Relaxed surfaces of UZr3C4 (Cmmm)

Miller indices refer to the conventional cell with roughly a = 9.6 Å, b = 6.8 Å, c = 3.4 Å. A slab's termination, or an adsorbate's site, needn't be the most stable one. Unless it was free, the lattice is the bulk crystal's, which may come from another functional.

A (021) slab (32 C, 8 U and 24 Zr atoms), relaxed in RPBE:
64
Lattice="6.7891 0 0 0.0458 13.5778 0 0 0 22.6349" pbc="T T F"
U 5.13 5.113 7.606
U 5.153 11.902 7.606
C 6.758 3.457 7.712
C 3.48 6.746 7.712
C 6.781 10.246 7.712
C 3.503 13.535 7.712
Zr 1.682 1.676 7.827
C 3.458 3.446 7.832
C 6.802 6.779 7.763
Zr 1.705 8.465 7.827
C 3.481 10.235 7.832
C 6.825 13.568 7.763
Zr 5.138 1.682 7.885
Zr 1.699 5.132 7.885
Zr 5.161 8.471 7.885
Zr 1.722 11.921 7.885
C 1.714 1.708 10.063
C 5.1 1.726 10.11
U 3.419 3.408 10.128
Zr 6.794 3.435 10.14
C 1.744 5.094 10.11
C 5.11 5.093 10.058
Zr 3.458 6.782 10.14
C 1.737 8.497 10.063
C 5.123 8.515 10.11
U 3.442 10.196 10.128
Zr 6.817 10.223 10.14
C 1.767 11.882 10.11
C 5.133 11.882 10.058
Zr 3.481 13.571 10.14
Zr 0.004 0.003 10.156
Zr 0.026 6.792 10.156
C 3.412 0.044 12.525
U 1.736 1.73 12.507
Zr 5.151 1.703 12.495
C 0.056 3.412 12.525
Zr 1.721 5.145 12.495
Zr 5.152 5.134 12.479
C 3.435 6.833 12.525
U 1.759 8.519 12.507
Zr 5.174 8.492 12.495
C 0.079 10.2 12.525
Zr 1.744 11.934 12.495
Zr 5.175 11.923 12.479
C 0.045 0.045 12.576
C 3.442 3.43 12.571
C 0.068 6.834 12.576
C 3.465 10.219 12.571
Zr 3.456 0.005 14.75
Zr 0.017 3.456 14.75
Zr 3.479 6.794 14.75
Zr 0.04 10.245 14.75
C 1.698 1.692 14.803
Zr 3.474 3.462 14.808
C 1.72 8.48 14.803
Zr 3.497 10.251 14.808
C 5.186 1.68 14.923
C 5.166 5.148 14.872
C 1.698 5.18 14.923
C 5.209 8.469 14.923
C 5.188 11.937 14.872
C 1.721 11.969 14.923
U 0.025 0.025 15.029
U 0.048 6.814 15.029

A (021) slab with N added as an adsorbate (32 C, 1 N, 8 U and 24 Zr atoms), relaxed in RPBE with the first 32 atoms held:
65
Lattice="6.7891 0 0 0.0458 13.5778 0 0 0 22.6349" pbc="T T F"
U 5.13 5.113 6.356
U 5.153 11.902 6.356
C 6.758 3.457 6.462
C 3.48 6.746 6.462
C 6.802 6.779 6.513
C 6.781 10.246 6.462
C 3.503 13.535 6.462
C 6.825 13.568 6.513
Zr 1.682 1.676 6.577
Zr 5.138 1.682 6.635
C 3.458 3.446 6.582
Zr 1.699 5.132 6.635
Zr 1.705 8.465 6.577
Zr 5.161 8.471 6.635
C 3.481 10.235 6.582
Zr 1.722 11.921 6.635
C 1.714 1.708 8.813
C 5.11 5.093 8.808
C 1.737 8.497 8.813
C 5.133 11.882 8.808
Zr 0.004 0.003 8.906
C 5.1 1.726 8.86
U 3.419 3.408 8.878
Zr 6.794 3.435 8.89
C 1.744 5.094 8.86
Zr 0.026 6.792 8.906
Zr 3.458 6.782 8.89
C 5.123 8.515 8.86
U 3.442 10.196 8.878
Zr 6.817 10.223 8.89
C 1.767 11.882 8.86
Zr 3.481 13.571 8.89
Zr 5.148 5.146 11.225
Zr 1.716 5.157 11.225
Zr 5.172 8.493 11.237
Zr 1.753 11.929 11.25
Zr 5.176 11.922 11.231
C 0.058 0.046 11.326
C 3.397 0.039 11.281
U 1.731 1.721 11.269
Zr 5.134 1.701 11.291
C 0.052 3.419 11.288
C 3.428 3.449 11.322
C 0.064 6.84 11.321
C 3.434 6.84 11.267
U 1.758 8.521 11.25
C 0.079 10.198 11.267
C 3.47 10.215 11.31
Zr 0.047 3.501 13.494
Zr 3.411 3.524 13.55
Zr 3.474 6.811 13.494
C 1.716 8.467 13.547
Zr 0.049 10.239 13.494
C 1.651 1.701 13.552
C 5.077 1.812 13.614
C 5.153 5.178 13.624
Zr 3.503 10.244 13.551
C 5.187 11.87 13.583
Zr 3.493 13.541 13.563
C 1.692 5.187 13.661
C 5.207 8.467 13.667
C 1.755 11.936 13.668
U 6.786 0 13.805
U 0.035 6.831 13.777
N 5.12 1.1 14.776

A (021) slab with N added as an adsorbate (32 C, 1 N, 8 U and 24 Zr atoms), relaxed in RPBE with the first 32 atoms held:
65
Lattice="6.7891 0 0 0.0458 13.5778 0 0 0 22.6349" pbc="T T F"
U 5.13 5.113 6.356
U 5.153 11.902 6.356
C 6.758 3.457 6.462
C 3.48 6.746 6.462
C 6.802 6.779 6.513
C 6.781 10.246 6.462
C 3.503 13.535 6.462
C 6.825 13.568 6.513
Zr 1.682 1.676 6.577
Zr 5.138 1.682 6.635
C 3.458 3.446 6.582
Zr 1.699 5.132 6.635
Zr 1.705 8.465 6.577
Zr 5.161 8.471 6.635
C 3.481 10.235 6.582
Zr 1.722 11.921 6.635
C 1.714 1.708 8.813
C 5.11 5.093 8.808
C 1.737 8.497 8.813
C 5.133 11.882 8.808
Zr 0.004 0.003 8.906
C 5.1 1.726 8.86
U 3.419 3.408 8.878
Zr 6.794 3.435 8.89
C 1.744 5.094 8.86
Zr 0.026 6.792 8.906
Zr 3.458 6.782 8.89
C 5.123 8.515 8.86
U 3.442 10.196 8.878
Zr 6.817 10.223 8.89
C 1.767 11.882 8.86
Zr 3.481 13.571 8.89
Zr 5.156 1.699 11.249
Zr 1.72 5.146 11.248
Zr 5.164 5.13 11.233
Zr 5.174 8.493 11.244
Zr 1.733 11.934 11.247
Zr 5.171 11.924 11.232
C 0.04 0.043 11.316
C 3.413 0.036 11.276
U 1.731 1.727 11.277
C 0.062 3.408 11.281
C 3.457 3.444 11.317
C 0.069 6.829 11.329
C 3.436 6.836 11.276
U 1.757 8.519 11.253
C 0.074 10.202 11.278
C 3.459 10.216 11.316
C 1.77 1.789 13.521
Zr 3.482 6.801 13.499
C 1.719 8.48 13.544
Zr 6.821 10.251 13.502
Zr 3.499 13.557 13.504
C 5.141 1.688 13.641
Zr 0.018 3.424 13.556
Zr 3.508 3.492 13.555
C 5.181 5.149 13.615
Zr 3.483 10.25 13.558
C 5.155 11.924 13.62
C 1.699 5.21 13.67
C 5.209 8.462 13.675
C 1.715 11.945 13.664
U 0.018 0.049 13.816
U 0.054 6.812 13.782
N 1.301 1.658 14.777
